Relaxed structures: Fm-3m PbSe(110) on P21/c Sr2B2O5(001)

3 cells of PbSe(110) on 2 of Sr2B2O5(001), with [1-1-2] along [100]; the film is strained by +2.6% and +0.2% in the plane and −1.0% along its normal. The learned potential PET-MAD placed the film on the substrate, for up to three pairs of terminations. DFT then relaxed up to 6 Å on each side of the interface, with the rest of the substrate held and the rest of the film rigid, and the same atoms of each slab alone.

The interface (32 B, 80 O, 33 Pb, 33 Se and 32 Sr atoms), relaxed in r2SCAN+rVV10:
210
Lattice="0 7.7226 0 -10.6707 0 0 0 0 60.48" pbc="T T F"
O -6.015 6.994 7.558
O -0.68 6.994 7.558
Sr -7.572 1.355 7.822
Sr -2.236 1.355 7.822
O -9.163 3.147 7.842
O -3.828 3.147 7.842
O -6.235 3.324 8.016
O -0.899 3.324 8.016
Sr -7.756 5.225 8.073
Sr -2.421 5.225 8.073
B -10.313 3.571 8.405
B -4.978 3.571 8.405
B -10.531 7.442 8.528
B -5.195 7.442 8.528
O -9.176 7.328 8.649
O -3.84 7.328 8.649
O -5.945 0.465 9.535
O -0.61 0.465 9.535
O -10.067 4.434 9.557
O -4.731 4.434 9.557
O -6.892 5.241 10.39
O -1.557 5.241 10.39
B -5.539 5.141 10.509
B -0.204 5.141 10.509
B -5.726 1.266 10.68
B -0.39 1.266 10.68
Sr -8.262 7.31 11.103
Sr -2.927 7.31 11.103
O -9.854 1.459 11.249
O -4.519 1.459 11.249
O -6.878 1.725 11.241
O -1.542 1.725 11.241
Sr -8.479 3.531 11.443
Sr -3.144 3.531 11.443
O -10.134 5.647 11.536
O -4.799 5.647 11.536
O -7.495 7.284 13.46
O -2.16 7.284 13.46
Sr -5.817 1.72 13.551
Sr -0.482 1.72 13.551
O -7.184 3.795 13.706
O -1.849 3.795 13.706
O -9.539 3.505 13.783
O -4.203 3.505 13.783
Sr -5.576 5.646 13.887
Sr -0.241 5.646 13.887
B -8.374 3.959 14.323
B -3.039 3.959 14.323
B -8.251 0.102 14.455
B -2.915 0.102 14.455
O -9.598 0.01 14.593
O -4.263 0.01 14.593
O -7.451 0.867 15.378
O -2.116 0.867 15.378
O -8.555 4.722 15.509
O -3.22 4.722 15.509
O -6.408 5.579 16.294
O -1.073 5.579 16.294
B -7.755 5.487 16.432
B -2.42 5.487 16.432
B -7.631 1.631 16.564
B -2.296 1.631 16.564
Sr -10.429 7.666 17
Sr -5.094 7.666 17
O -6.467 2.085 17.104
O -1.132 2.085 17.104
O -8.822 1.794 17.181
O -3.486 1.794 17.181
Sr -10.189 3.87 17.336
Sr -4.854 3.87 17.336
O -8.511 6.029 17.427
O -3.176 6.029 17.427
O -5.843 7.639 19.361
O -0.508 7.639 19.361
Sr -7.521 2.075 19.453
Sr -2.186 2.075 19.453
O -6.154 4.151 19.608
O -0.819 4.151 19.608
O -9.135 3.86 19.685
O -3.8 3.86 19.685
Sr -7.762 6.001 19.788
Sr -2.426 6.001 19.788
B -10.299 4.314 20.225
B -4.964 4.314 20.225
B -10.423 0.458 20.357
B -5.088 0.458 20.357
O -9.076 0.366 20.495
O -3.74 0.366 20.495
O -5.887 1.223 21.279
O -0.552 1.223 21.279
O -10.119 5.078 21.411
O -4.783 5.078 21.411
O -6.93 5.935 22.195
O -1.595 5.935 22.195
B -5.583 5.843 22.333
B -0.248 5.843 22.333
B -5.707 1.986 22.465
B -0.371 1.986 22.465
Sr -8.244 0.299 22.902
Sr -2.909 0.299 22.902
O -6.871 2.441 23.005
O -1.536 2.441 23.005
O -9.852 2.15 23.082
O -4.517 2.15 23.082
Sr -8.485 4.225 23.237
Sr -3.149 4.225 23.237
O -10.163 6.384 23.329
O -4.827 6.384 23.329
O -2.2 0.249 25.242
O -7.388 0.34 25.27
Sr -0.419 2.338 25.328
O -1.881 4.392 25.305
Sr -5.821 2.466 25.438
O -7.236 4.536 25.444
O -9.591 4.231 25.639
Sr -0.346 6.348 25.623
Sr -5.582 6.352 25.695
O -4.143 4.284 26.075
B -8.404 4.705 26.109
O -9.605 0.55 26.238
B -2.93 0.826 26.241
B -8.253 0.532 26.304
B -2.802 4.419 26.293
O -4.281 0.724 26.369
O -2.131 1.659 27.088
O -8.54 5.518 27.261
O -7.647 0.785 27.587
O -2.317 4.653 27.623
O -6.37 2.702 28.02
B -7.621 2.188 28.065
O -0.99 6.554 28.076
O -6.336 5.968 28.184
B -2.249 6.057 28.154
O -8.792 2.695 28.439
B -7.664 5.791 28.359
B -2.208 1.969 28.468
O -3.405 6.542 28.596
Sr -5.219 0.478 28.68
Sr -4.616 4.256 28.714
Sr -10.447 4.368 28.658
Sr -9.934 0.444 28.935
O -3.421 2.025 29.079
O -1.038 2.199 29.13
O -8.353 5.907 29.536
Pb -6.73 6.245 31.303
Se -7.815 1.083 31.438
Pb -2.594 1.54 31.385
Se -0.662 6.159 31.476
Se -4.317 3.754 31.736
Pb -9.691 3.777 31.843
Pb -2.581 5.211 33.533
Pb -9.739 7.606 33.539
Se -4.337 7.647 33.501
Pb -6.088 2.369 33.586
Se -0.732 2.485 33.63
Se -7.909 5.024 33.599
Se -7.86 1.091 35.83
Pb -2.677 1.216 35.764
Se -4.3 3.688 35.822
Se -0.704 6.285 35.832
Pb -6.084 6.444 35.8
Pb -9.741 3.798 35.924
Pb -6.089 2.448 37.93
Se -0.754 2.448 37.93
Se -7.867 5.022 37.93
Pb -2.532 5.022 37.93
Pb -9.646 7.596 37.93
Se -4.311 7.596 37.93
Se -7.867 1.161 40.081
Pb -2.532 1.161 40.081
Pb -9.646 3.735 40.081
Se -4.311 3.735 40.081
Pb -6.089 6.309 40.081
Se -0.754 6.309 40.081
Pb -6.089 2.448 42.233
Se -0.754 2.448 42.233
Se -7.867 5.022 42.233
Pb -2.532 5.022 42.233
Pb -9.646 7.596 42.233
Se -4.311 7.596 42.233
Se -7.867 1.161 44.384
Pb -2.532 1.161 44.384
Pb -9.646 3.735 44.384
Se -4.311 3.735 44.384
Pb -6.089 6.309 44.384
Se -0.754 6.309 44.384
Pb -6.089 2.448 46.535
Se -0.754 2.448 46.535
Se -7.867 5.022 46.535
Pb -2.532 5.022 46.535
Pb -9.646 7.596 46.535
Se -4.311 7.596 46.535
Pb -2.471 1.062 48.599
Se -7.923 1.249 48.596
Pb -9.585 3.636 48.599
Se -4.367 3.823 48.596
Pb -6.028 6.211 48.599
Se -0.81 6.397 48.596
Pb -6.062 2.419 50.987
Se -0.704 2.397 50.972
Se -7.818 4.971 50.972
Pb -2.506 4.993 50.987
Se -4.261 7.546 50.972
Pb -9.619 7.567 50.987
Se -7.766 1.015 52.909
Pb -2.616 1.31 52.869
Se -4.21 3.59 52.909
Pb -9.73 3.884 52.869
Se -0.653 6.164 52.909
Pb -6.173 6.458 52.869

The strained slab of Fm-3m PbSe(110) alone (33 Pb and 33 Se atoms), relaxed in r2SCAN+rVV10:
66
Lattice="0 7.7226 0 -10.6707 0 0 0 0 34.56" pbc="T T F"
Se -7.928 1.278 6.612
Se -4.37 3.854 6.613
Se -0.815 6.429 6.612
Pb -2.415 0.975 6.663
Pb -9.531 3.545 6.664
Pb -5.972 6.121 6.665
Pb -6.071 2.436 8.535
Pb -2.514 5.012 8.537
Pb -9.629 7.586 8.536
Se -0.785 2.472 8.561
Se -7.899 5.044 8.559
Se -4.339 7.62 8.558
Pb -2.493 1.087 10.921
Se -7.946 1.299 10.908
Pb -9.607 3.661 10.921
Se -4.389 3.873 10.909
Pb -6.049 6.236 10.92
Se -0.832 6.447 10.909
Pb -6.125 2.501 12.983
Se -0.789 2.501 12.983
Se -7.903 5.075 12.983
Pb -2.568 5.075 12.983
Pb -9.682 7.649 12.983
Se -4.346 7.649 12.983
Se -7.903 1.214 15.134
Pb -2.568 1.214 15.134
Pb -9.682 3.788 15.134
Se -4.346 3.788 15.134
Pb -6.125 6.362 15.134
Se -0.789 6.362 15.134
Pb -6.125 2.501 17.285
Se -0.789 2.501 17.285
Se -7.903 5.075 17.285
Pb -2.568 5.075 17.285
Pb -9.682 7.649 17.285
Se -4.346 7.649 17.285
Se -7.903 1.214 19.437
Pb -2.568 1.214 19.437
Pb -9.682 3.788 19.437
Se -4.346 3.788 19.437
Pb -6.125 6.362 19.437
Se -0.789 6.362 19.437
Pb -6.125 2.501 21.588
Se -0.789 2.501 21.588
Se -7.903 5.075 21.588
Pb -2.568 5.075 21.588
Pb -9.682 7.649 21.588
Se -4.346 7.649 21.588
Se -7.959 1.302 23.649
Se -4.402 3.876 23.649
Se -0.846 6.45 23.649
Pb -2.507 1.115 23.652
Pb -9.621 3.689 23.652
Pb -6.064 6.264 23.652
Pb -6.098 2.472 26.04
Se -0.74 2.45 26.025
Se -7.854 5.024 26.025
Pb -2.541 5.046 26.04
Pb -9.655 7.62 26.04
Se -4.297 7.599 26.025
Pb -2.652 1.363 27.922
Pb -9.766 3.937 27.922
Pb -6.209 6.511 27.922
Se -7.802 1.068 27.962
Se -4.245 3.643 27.962
Se -0.689 6.217 27.962
